Relaxed surfaces of TiSc2Al6 (I41/amd)

Miller indices refer to the conventional cell with roughly a = 5.3 Å, c = 22.4 Å. A slab's termination, or an adsorbate's site, needn't be the most stable one. Unless it was free, the lattice is the bulk crystal's, which may come from another functional.

A (213) slab (120 Al, 40 Sc and 20 Ti atoms), relaxed in r2SCAN:
180
Lattice="15.8134 0 0 0.021 17.4802 0 0 0 26.1479" pbc="T T F"
Al 5.286 12.645 7.596
Al 10.695 12.638 7.583
Al 15.723 12.67 7.618
Sc 13.18 8.744 8.345
Sc 5.268 0.146 8.361
Al 7.867 1.814 8.442
Sc 2.642 8.597 8.384
Al 5.31 10.268 8.383
Al 10.535 10.297 8.411
Al 15.821 10.311 8.401
Sc 10.55 17.477 8.394
Al 2.676 1.83 8.467
Al 13.162 1.758 8.472
Al 3.922 5.724 8.532
Al 6.625 5.728 8.543
Al 1.354 5.805 8.532
Al 9.202 5.888 8.523
Al 4.001 14.64 8.543
Al 6.588 14.623 8.541
Al 9.289 14.637 8.528
Al 1.29 14.684 8.503
Al 14.512 14.697 8.543
Ti 15.798 0.032 8.616
Al 11.915 5.81 8.566
Al 14.448 5.782 8.576
Ti 7.928 8.656 8.629
Al 11.846 14.673 8.583
Sc 7.91 11.911 8.82
Sc 2.659 11.975 8.836
Sc 15.769 3.133 8.938
Sc 10.583 3.18 8.933
Ti 13.204 12.035 8.99
Ti 5.275 3.186 9.149
Al 2.649 16.739 9.525
Al 5.28 7.863 9.58
Al 10.559 7.909 9.606
Al 15.813 7.881 9.611
Al 7.92 16.713 9.56
Al 13.193 16.724 9.592
Sc 7.88 3.935 10.632
Sc 2.666 3.979 10.602
Ti 13.184 3.955 10.621
Ti 5.295 12.684 10.648
Sc 10.578 12.726 10.616
Al 1.328 9.903 10.746
Al 3.971 9.915 10.726
Al 14.502 9.932 10.749
Sc 15.801 12.669 10.651
Al 1.341 1.196 10.812
Al 3.946 1.197 10.803
Al 6.598 1.216 10.797
Al 9.212 1.203 10.769
Al 11.858 1.208 10.782
Al 14.471 1.226 10.816
Al 0.015 5.547 10.812
Al 5.254 5.56 10.835
Al 10.555 5.569 10.815
Al 6.585 9.934 10.771
Al 9.258 9.908 10.811
Al 11.871 9.931 10.755
Al 7.942 14.325 10.786
Al 13.172 14.339 10.818
Al 2.657 14.352 10.786
Ti 10.561 15.921 11.043
Ti 2.653 7.205 11.08
Sc 7.955 7.185 11.105
Sc 13.145 7.153 11.092
Sc 0.056 15.942 11.071
Sc 5.263 15.886 11.054
Al 2.655 11.914 11.895
Al 7.912 11.911 11.935
Al 13.194 11.914 11.938
Al 5.284 3.171 12.012
Al 10.538 3.176 11.954
Al 15.812 3.176 11.984
Sc 5.248 7.926 12.829
Sc 0.037 7.984 12.793
Ti 2.646 16.683 12.802
Sc 7.95 16.722 12.751
Sc 13.168 16.671 12.802
Ti 10.551 7.932 12.865
Al 10.513 0.786 13.048
Al 2.628 9.526 13.043
Al 3.974 13.899 13.027
Al 6.6 13.884 13.034
Al 0.026 0.798 13.1
Al 5.27 0.792 13.074
Al 1.321 5.171 13.086
Al 3.96 5.18 13.114
Al 6.586 5.166 13.121
Al 9.227 5.164 13.091
Al 11.869 5.166 13.058
Al 14.496 5.156 13.061
Al 7.932 9.538 13.105
Al 13.187 9.532 13.074
Al 1.333 13.901 13.057
Al 9.239 13.894 13.062
Al 11.877 13.908 13.087
Al 14.504 13.899 13.09
Ti 7.914 2.382 13.347
Sc 13.206 2.394 13.346
Sc 5.312 11.139 13.319
Ti 15.822 11.133 13.283
Sc 2.61 2.342 13.397
Sc 10.523 11.08 13.355
Al 5.276 15.894 14.136
Al 2.648 7.154 14.213
Al 13.179 7.15 14.21
Al 0.022 15.889 14.194
Al 10.562 15.889 14.164
Al 7.905 7.15 14.253
Sc 2.605 11.88 15.043
Sc 10.504 3.123 15.077
Ti 15.812 3.144 15.105
Sc 5.297 3.179 15.094
Ti 7.907 11.859 15.069
Sc 13.228 11.912 15.056
Al 6.593 0.388 15.345
Al 9.198 0.389 15.337
Al 11.882 0.359 15.332
Al 13.202 4.726 15.33
Al 1.302 9.157 15.338
Al 5.306 13.505 15.313
Al 10.546 13.518 15.336
Al 15.818 13.496 15.333
Al 1.327 0.381 15.379
Al 3.941 0.368 15.351
Al 14.494 0.376 15.366
Al 2.619 4.739 15.362
Al 7.903 4.713 15.362
Al 3.975 9.131 15.377
Al 6.589 9.149 15.422
Al 11.872 9.133 15.399
Al 14.503 9.134 15.393
Al 9.233 9.162 15.402
Sc 15.795 6.338 15.533
Ti 5.265 6.38 15.5
Sc 10.573 6.396 15.497
Sc 2.68 15.129 15.516
Sc 7.895 15.086 15.546
Ti 13.189 15.11 15.528
Al 10.561 11.184 16.537
Al 15.815 11.155 16.542
Al 7.911 2.326 16.623
Al 13.181 2.34 16.556
Al 2.64 2.352 16.588
Al 5.28 11.202 16.568
Ti 5.285 15.878 16.999
Ti 13.169 7.029 17.158
Sc 10.604 15.932 17.21
Sc 15.791 15.885 17.215
Sc 7.901 7.09 17.312
Sc 2.65 7.154 17.328
Ti 10.555 1.553 17.532
Ti 2.633 10.408 17.52
Al 1.271 4.427 17.62
Al 3.972 4.442 17.607
Al 6.559 4.425 17.605
Al 9.27 4.381 17.645
Al 11.862 4.368 17.605
Al 14.528 4.391 17.565
Al 1.358 13.177 17.625
Al 3.935 13.337 17.605
Al 6.638 13.341 17.615
Al 9.207 13.26 17.616
Al 11.926 13.283 17.572
Al 14.459 13.255 17.582
Al 0.025 8.768 17.738
Al 10.553 8.754 17.747
Al 7.884 17.235 17.681
Al 2.693 17.251 17.706
Al 13.212 17.307 17.676
Sc 5.271 1.438 17.787
Sc 0.01 1.587 17.754
Al 5.251 8.796 17.765
Sc 13.194 10.321 17.804
Sc 7.918 10.467 17.764
Al 10.65 6.394 18.53
Al 5.274 6.42 18.552
Al 15.678 6.427 18.564

A (105) slab (96 Al, 32 Sc and 16 Ti atoms), relaxed in r2SCAN:
144
Lattice="5.2676 0 0 0 34.5613 0 0 0 28.5431" pbc="T T F"
Al 2.634 8.496 7.671
Al 0 2.191 7.883
Al 2.634 19.534 7.902
Al 1.331 10.638 8.034
Al 3.937 10.638 8.034
Al 1.295 27.752 8.04
Al 3.972 27.752 8.04
Ti 2.634 3.471 8.22
Ti 0 20.844 8.242
Sc 2.634 0.503 8.271
Sc 0 17.851 8.288
Al 0 12.892 8.596
Al 2.634 30.083 8.562
Al 2.634 6.279 8.888
Al 0 23.738 8.94
Sc 0 8.148 9.014
Al 1.275 15.106 9.146
Al 3.993 15.106 9.146
Sc 2.634 25.338 9.115
Al 1.36 32.313 9.113
Al 3.908 32.313 9.113
Sc 0 4.765 9.328
Sc 2.634 22.097 9.364
Al 0 -0.003 9.599
Al 2.634 17.336 9.625
Sc 2.634 12.493 10.036
Sc 0 29.718 9.989
Al 1.31 2.17 10.31
Al 3.958 2.17 10.31
Al 0 10.893 10.3
Al 1.325 19.505 10.33
Al 3.943 19.505 10.33
Al 2.634 28.116 10.275
Ti 0 26.49 10.492
Ti 2.634 9.264 10.572
Al 2.634 4.421 10.902
Al 0 21.745 10.906
Ti 0 16.913 11.225
Ti 2.634 34.138 11.2
Al 1.33 6.656 11.34
Al 3.937 6.656 11.34
Al 2.634 15.334 11.392
Al 1.298 23.944 11.403
Al 3.969 23.944 11.403
Al 0 32.574 11.362
Sc 0 13.706 11.621
Sc 2.634 30.956 11.605
Al 0 8.861 11.993
Al 2.634 26.132 12.007
Sc 0 4.045 12.466
Sc 2.634 21.346 12.501
Al 2.634 2.404 12.587
Al 1.314 11.082 12.59
Al 3.954 11.082 12.59
Al 0 19.727 12.607
Al 1.32 28.345 12.558
Al 3.947 28.345 12.558
Sc 0 0.786 12.675
Sc 2.634 18.105 12.698
Al 2.634 13.3 13.136
Al 0 30.554 13.104
Sc 2.634 8.43 13.508
Sc 0 25.711 13.531
Al 0 6.795 13.66
Al 1.312 15.509 13.68
Al 3.955 15.509 13.68
Al 2.634 24.096 13.701
Al 1.322 32.76 13.654
Al 3.945 32.76 13.654
Ti 2.634 5.219 13.871
Ti 0 22.523 13.906
Al 2.634 0.4 14.262
Al 0 17.713 14.281
Ti 2.634 30.152 14.637
Ti 0 12.893 14.673
Al 0 28.578 14.842
Al 1.322 2.604 14.863
Al 3.946 2.604 14.863
Al 2.634 11.318 14.883
Al 1.311 19.914 14.89
Al 3.956 19.914 14.89
Sc 0 9.683 15.036
Sc 2.634 26.963 15.012
Al 0 4.813 15.407
Al 2.634 22.12 15.439
Sc 0 0.008 15.845
Sc 2.634 17.327 15.868
Al 2.634 32.947 15.936
Al 1.32 7.031 15.954
Al 3.948 7.031 15.954
Al 0 15.709 15.956
Al 1.313 24.329 15.985
Al 3.954 24.329 15.985
Sc 0 31.328 16.041
Sc 2.634 14.067 16.077
Al 0 26.542 16.536
Al 2.634 9.252 16.551
Sc 2.634 4.407 16.922
Sc 0 21.718 16.938
Al 1.336 28.73 17.14
Al 3.932 28.73 17.14
Al 0 2.778 17.151
Al 1.304 11.457 17.203
Al 3.964 11.457 17.203
Al 2.634 20.1 17.181
Ti 2.634 1.199 17.318
Ti 0 18.537 17.343
Al 0 13.692 17.641
Al 2.634 30.928 17.637
Ti 0 8.848 17.971
Ti 2.634 26.184 18.051
Al 2.634 7.22 18.244
Al 1.324 15.943 18.233
Al 3.944 15.943 18.233
Al 1.309 33.169 18.213
Al 3.959 33.169 18.213
Al 0 24.557 18.268
Sc 0 5.619 18.508
Sc 2.634 22.956 18.554
Al 0 0.777 18.918
Al 2.634 18.116 18.944
Sc 2.634 13.348 19.215
Sc 0 30.577 19.178
Al 1.359 3.006 19.397
Al 3.909 3.006 19.397
Al 1.274 20.361 19.43
Al 3.994 20.361 19.43
Sc 0 27.336 19.428
Sc 2.634 9.965 19.529
Al 2.634 28.937 19.603
Al 0 11.834 19.655
Al 2.634 5.221 19.947
Al 0 22.591 19.981
Sc 2.634 0.261 20.255
Ti 0 14.642 20.323
Sc 0 17.61 20.272
Ti 2.634 31.83 20.301
Al 1.303 7.475 20.51
Al 3.965 7.475 20.51
Al 1.338 24.922 20.503
Al 3.929 24.922 20.503
Al 0 33.139 20.641
Al 2.634 15.922 20.661
Al 0 9.617 20.872

A (101) slab (72 Al, 24 Sc and 12 Ti atoms), relaxed in r2SCAN:
108
Lattice="10.5352 0 0 -2.6338 11.495 0 0 0 30.2824" pbc="T T F"
Al 7.901 9.419 7.623
Sc 2.637 4.242 7.907
Sc 7.897 4.262 7.901
Al 2.662 1.048 8.236
Al 7.875 1.049 8.231
Al -1.297 7.042 8.173
Al 6.564 7.044 8.173
Al 1.344 6.914 8.29
Al 3.924 6.918 8.291
Sc -0.023 9.69 8.967
Sc 5.29 9.69 8.962
Al -0.021 4.892 9.103
Al 5.288 4.898 9.106
Ti 0.002 0.001 9.506
Ti 5.268 0.086 9.594
Al 2.634 8.564 9.867
Al 1.316 2.681 9.972
Al 3.945 2.703 9.99
Al 6.59 2.701 9.979
Al 9.22 2.678 9.96
Al 7.901 8.415 10.022
Ti 2.632 5.352 10.633
Ti 7.903 5.39 10.619
Al 7.914 0.599 10.848
Al 2.622 0.6 10.853
Sc 0.015 7.241 11.075
Sc 5.252 7.245 11.076
Al -0.007 4.247 11.678
Al 5.274 4.258 11.685
Al -1.327 9.983 11.735
Al 1.324 9.983 11.73
Al 3.944 9.983 11.729
Al 6.594 9.983 11.735
Sc -0.004 1.17 12.357
Sc 5.27 1.168 12.363
Al 2.634 7.86 12.521
Al 7.901 7.875 12.598
Sc 2.63 3.056 12.83
Sc 7.905 3.061 12.815
Al 1.323 5.738 13.414
Al 3.943 5.74 13.419
Al 6.59 5.745 13.426
Al 9.213 5.743 13.42
Al -0.004 11.479 13.447
Al 5.271 11.477 13.446
Sc 0.002 8.506 14.072
Sc 5.265 8.505 14.073
Al -0.001 3.638 14.277
Al 5.268 3.639 14.279
Ti 2.633 10.283 14.532
Ti 7.902 10.28 14.532
Al 1.317 1.516 15.141
Al 3.95 1.516 15.143
Al 6.584 1.516 15.141
Al 9.219 1.516 15.14
Al 2.63 7.279 15.119
Al 7.905 7.248 15.164
Ti 2.634 4.247 15.751
Ti 7.902 4.243 15.751
Al 0.001 10.889 16.006
Al 5.267 10.888 16.004
Sc -0.003 6.021 16.21
Sc 5.27 6.022 16.21
Al 0.004 3.048 16.836
Al 5.264 3.049 16.836
Al -1.324 8.789 16.869
Al 1.322 8.784 16.862
Al 3.945 8.782 16.857
Al 6.592 8.786 16.863
Sc 2.63 11.466 17.467
Sc 7.905 11.471 17.452
Al 2.634 6.652 17.685
Al 7.901 6.667 17.761
Sc 2.637 1.862 17.926
Sc 7.899 1.864 17.92
Al 1.327 4.544 18.548
Al 3.941 4.544 18.548
Al 6.591 4.544 18.554
Al 9.211 4.544 18.553
Al 0.007 10.28 18.605
Al 5.261 10.268 18.598
Sc -0.015 7.286 19.207
Sc 5.283 7.282 19.206
Al 0.012 2.432 19.43
Al 5.255 2.433 19.434
Ti 7.903 9.175 19.649
Ti 2.632 9.137 19.664
Al 6.579 0.331 20.304
Al 9.224 0.329 20.293
Al 1.318 0.351 20.311
Al 3.949 0.354 20.322
Al 2.634 6.112 20.26
Al 7.901 5.962 20.415
Ti 7.901 2.946 20.689
Ti 2.632 3.031 20.776
Al 0.021 9.635 21.18
Al 5.247 9.629 21.177
Sc 0.023 4.837 21.316
Sc 5.246 4.837 21.32
Al -0.028 1.984 22.047
Al -1.344 7.613 21.993
Al 6.612 7.609 21.992
Al 5.294 1.983 22.052
Al 1.297 7.485 22.109
Al 3.971 7.483 22.11
Sc 2.638 10.265 22.381
Sc 7.898 10.285 22.376
Al 2.634 5.108 22.659
